Relaxed point defects in Na2HfI6 (R-3)

Each is one defect in a periodic cell, named by the atoms that it adds and removes. Nearby atoms may have rearranged, and its site needn't be the most stable one. Unless it was free, the lattice is the bulk crystal's, which may come from another functional.

Te in place of one I atom (Hf6I35Na12Te, charge -1), loosely relaxed in r2SCAN+rVV10:
54
Lattice="-3.7968 10.9605 -6.7479 -7.5937 8.7684 6.7479 7.5937 8.7684 6.7479" pbc="T T T"
Hf -3.899 11.158 -6.569
Te -4.865 13.01 -4.956
I -2.578 8.508 -1.718
I -2.283 13.221 -1.714
I -6.386 15.118 -1.684
I 1.219 15.093 -1.734
Na -3.777 10.945 -0.159
Na -7.693 17.559 -0.169
Na -0.027 4.248 -0.075
Na 0.061 17.577 -0.138
Hf -7.582 13.152 -0.021
Hf 0.015 13.157 -0.04
Na -0.015 8.743 0.075
Na -3.791 15.339 0.083
I 2.321 13.101 1.647
I -1.493 6.503 1.673
I -4.877 8.613 1.662
I 2.698 8.612 1.67
I -1.192 11.2 1.667
I -5.266 13.05 1.659
I -8.657 15.151 1.696
I -1.076 15.179 1.653
I 2.554 17.741 1.708
I -5.045 17.763 1.653
I -9.05 19.62 1.718
I -1.523 19.617 1.709
I -4.886 21.752 1.69
I 1.103 6.749 5.049
I -2.275 8.865 5.037
I 5.271 8.875 5.049
I -6.347 10.729 5.048
I 4.86 13.314 5.047
I -2.607 17.278 5.037
I -6.499 19.871 5.043
I 1.081 19.899 5.039
I -2.296 21.998 5.05
I 1.252 10.732 5.093
I -2.709 13.297 5.073
I -6.107 15.361 5.071
I 1.485 15.407 5.053
Na -3.782 19.729 6.631
Hf 0.005 8.767 6.746
Na 0.009 13.157 6.667
Hf 3.801 15.33 6.743
Hf -3.805 15.324 6.757
Na 0.002 17.548 6.815
Na -3.769 24.205 6.811
Na -3.85 10.919 6.882
Na 3.902 10.925 6.94
I 2.583 13.406 8.45
I -1.497 15.296 8.43
I -1.197 19.952 8.42
I -5.003 13.401 8.457
I 1.048 15.545 11.826

Te in place of one I atom (Hf6I35Na12Te, charge +1), relaxed in r2SCAN+rVV10:
54
Lattice="-3.7968 10.9605 -6.7479 -7.5937 8.7684 6.7479 7.5937 8.7684 6.7479" pbc="T T T"
Te -4.909 12.662 -4.743
I -6.28 15.289 -1.825
I -2.579 8.461 -1.737
I -2.211 13.264 -1.746
I 1.273 15.095 -1.697
Na -3.668 10.95 -0.233
Hf -7.49 13.357 -0.192
Na -0.184 17.403 -0.152
Na -7.544 17.595 -0.185
Hf 0.069 13.109 -0.03
Na 0.034 8.814 0.077
Na -3.704 15.421 0.062
Hf 3.633 19.295 0.291
Na -0.067 4.907 0.41
I -5.099 8.705 1.477
I -5.211 13.106 1.487
I 2.795 8.725 1.616
I 2.42 13 1.598
I -8.629 15.124 1.607
I -1.172 11.185 1.668
I -1.054 15.087 1.709
I -5.052 17.786 1.651
I -1.535 19.587 1.677
I 2.443 17.38 1.838
I -9.132 19.32 1.823
I -4.828 21.791 1.789
I -1.694 6.872 1.883
I 1.413 20.208 4.475
I 1.544 15.182 4.941
I -2.651 17.203 4.873
I -2.162 22.068 4.855
I 0.981 6.836 4.988
I -6.5 19.867 4.981
I 1.23 10.751 5.083
I -6.147 15.374 5.106
I 5.252 8.62 5.186
I -2.406 9.055 5.157
I -2.84 13.206 5.163
I 5.032 13.306 5.239
I -6.983 10.936 6.081
Na 0.01 17.371 6.371
Na -3.707 19.737 6.414
Na -0.051 13.118 6.657
Na -3.726 24.008 6.698
Hf -0.045 8.83 6.757
Hf -3.785 15.37 6.754
Hf 3.747 15.361 6.756
Na 3.817 10.901 6.904
Na -3.881 10.935 7.272
I -0.924 19.865 7.942
I -1.424 15.384 8.341
I 2.568 13.432 8.465
I -4.953 13.567 8.642
I 1.126 15.592 11.778

Te in place of one I atom (Hf6I35Na12Te, charge +3), loosely relaxed in r2SCAN+rVV10:
54
Lattice="-3.7968 10.9605 -6.7479 -7.5937 8.7684 6.7479 7.5937 8.7684 6.7479" pbc="T T T"
Te -5.163 11.984 -3.419
I -6.089 14.48 -2.078
I -2.443 8.437 -1.817
I -2.142 13.564 -1.607
I 1.466 15.201 -1.499
Na -3.483 10.968 -0.424
Na 0.071 4.623 -0.331
Na -0.211 17.503 -0.265
Hf -3.734 6.587 -0.045
Hf 0.11 13.215 0.121
Na 0.034 8.827 0.203
Na -3.672 15.399 0.412
Na -7.667 18.001 0.418
I -5.279 12.846 1.425
I -4.719 8.73 1.563
I -8.453 15.234 1.643
I -1.543 19.675 1.6
I -1.469 6.465 1.665
I 2.777 8.635 1.709
I -1.223 11.28 1.712
I 2.512 18.15 1.722
I -9.553 20.21 1.708
I -4.912 21.798 1.679
I 2.394 12.927 1.789
I -0.879 15.27 1.828
I -5.002 17.82 1.802
I -6.455 10.787 4.894
I 0.481 19.521 4.858
I 0.873 6.715 5.038
I 1.091 10.695 4.961
I -2.741 13.386 4.995
I 1.583 15.415 5.005
I -6.017 15.588 5.001
I -6.592 19.988 5.034
I -2.473 8.823 5.109
I 5.264 8.944 5.096
I 4.927 13.232 5.062
I -2.431 17.303 5.123
I -2.318 22.166 5.073
Na -3.886 19.703 6.43
Na -0.021 13.149 6.534
Hf -0.098 8.809 6.713
Na 3.548 11.066 6.841
Na -3.723 11.15 6.798
Hf -3.793 15.365 6.771
Hf -0.109 21.878 6.785
Na 0.082 17.151 7.15
Na -3.762 24.018 7.224
I -1.254 19.906 8.326
I -5.11 13.425 8.399
I 2.548 13.487 8.425
I -1.565 15.093 8.543
I 1.264 15.385 11.735
Hf 0.127 17.426 13.04

Te in place of one I atom (Hf6I35Na12Te, atomic moments summing to 0.6 μB), relaxed in r2SCAN+rVV10:
54
Lattice="-3.7968 10.9605 -6.7479 -7.5937 8.7684 6.7479 7.5937 8.7684 6.7479" pbc="T T T"
Te -4.891 12.896 -4.967
I -2.566 8.494 -1.694
I -2.26 13.232 -1.712
I -6.348 15.148 -1.724
I 1.251 15.098 -1.692
Na -3.758 10.951 -0.158
Na -7.602 17.535 -0.167
Hf -7.558 13.192 -0.054
Na -0.049 17.5 -0.135
Na -0.015 4.599 0.036
Hf 0.027 13.145 -0.016
Na 0.013 8.785 0.119
Na -3.776 15.347 0.101
Hf 3.71 19.64 0.112
I -4.944 8.636 1.648
I -5.261 13.065 1.644
I 2.754 8.634 1.672
I -1.203 11.204 1.682
I 2.34 13.064 1.665
I -8.642 15.157 1.676
I -1.078 15.158 1.686
I -5.032 17.776 1.664
I -9.078 19.51 1.704
I -1.515 19.63 1.678
I -4.879 21.766 1.696
I -1.554 6.598 1.763
I 2.492 17.721 1.774
I 1.16 19.983 4.928
I 1.043 6.753 5.033
I 5.269 8.713 5.049
I 1.512 15.367 5.024
I -2.581 17.279 5
I -6.502 19.886 5.041
I -2.271 22.024 5.022
I -2.327 8.91 5.072
I 1.243 10.708 5.058
I -2.765 13.282 5.072
I 4.931 13.31 5.116
I -6.094 15.436 5.064
I -6.599 10.838 5.311
Na -0.014 13.124 6.607
Na -3.76 19.732 6.59
Hf -0.016 8.778 6.743
Hf -3.774 15.357 6.742
Na 0.032 17.547 6.698
Na 3.854 10.892 6.84
Hf 3.774 15.341 6.763
Na -3.765 24.133 6.85
Na -3.876 10.932 6.953
I -1.128 19.929 8.337
I 2.58 13.38 8.428
I -1.447 15.3 8.37
I -4.985 13.452 8.49
I 1.087 15.51 11.797

Te in place of one I atom (Hf6I35Na12Te, charge +2, atomic moments summing to 0.6 μB), loosely relaxed in r2SCAN+rVV10:
54
Lattice="-3.7968 10.9605 -6.7479 -7.5937 8.7684 6.7479 7.5937 8.7684 6.7479" pbc="T T T"
Te -4.76 12.558 -4.622
I -2.277 13.275 -1.76
I -6.274 15.283 -1.835
I -2.584 8.469 -1.732
I 1.254 15.091 -1.732
Na -3.647 10.933 -0.161
Hf -7.499 13.397 -0.158
Na -0.189 17.406 -0.192
Na -7.517 17.572 -0.165
Hf 0.084 13.101 -0.046
Na 0.041 8.81 0.078
Na -3.722 15.453 0.063
Hf 3.75 19.186 0.238
Na -0.05 4.925 0.409
I -5.115 8.708 1.481
I -5.216 13.117 1.483
I 2.792 8.743 1.608
I 2.416 12.976 1.567
I -8.666 15.133 1.623
I -1.518 19.608 1.635
I -1.172 11.201 1.655
I -1.061 15.087 1.665
I -5.055 17.801 1.669
I 2.509 17.303 1.775
I -4.798 21.798 1.811
I -1.696 6.882 1.895
I -9.135 19.315 1.881
I 1.473 20.17 4.439
I -2.64 17.178 4.846
I -2.111 22.041 4.818
I 1.568 15.158 4.938
I 0.957 6.858 4.975
I 1.112 10.775 5.02
I -6.535 19.864 4.952
I -6.147 15.372 5.093
I -2.468 9.049 5.19
I -2.832 13.217 5.172
I 5.062 13.294 5.29
I 5.276 8.79 5.372
I -6.871 10.903 6.153
Na -3.719 19.706 6.349
Na -0.023 17.276 6.404
Na -3.731 23.924 6.635
Hf -0.077 8.839 6.746
Na -0.079 13.151 6.69
Hf -3.799 15.384 6.746
Na 3.544 11.054 6.836
Hf 3.752 15.381 6.768
Na -3.81 11.006 7.288
I -0.9 19.853 7.88
I -1.463 15.399 8.398
I 2.55 13.467 8.5
I -4.966 13.588 8.652
I 1.141 15.548 11.719
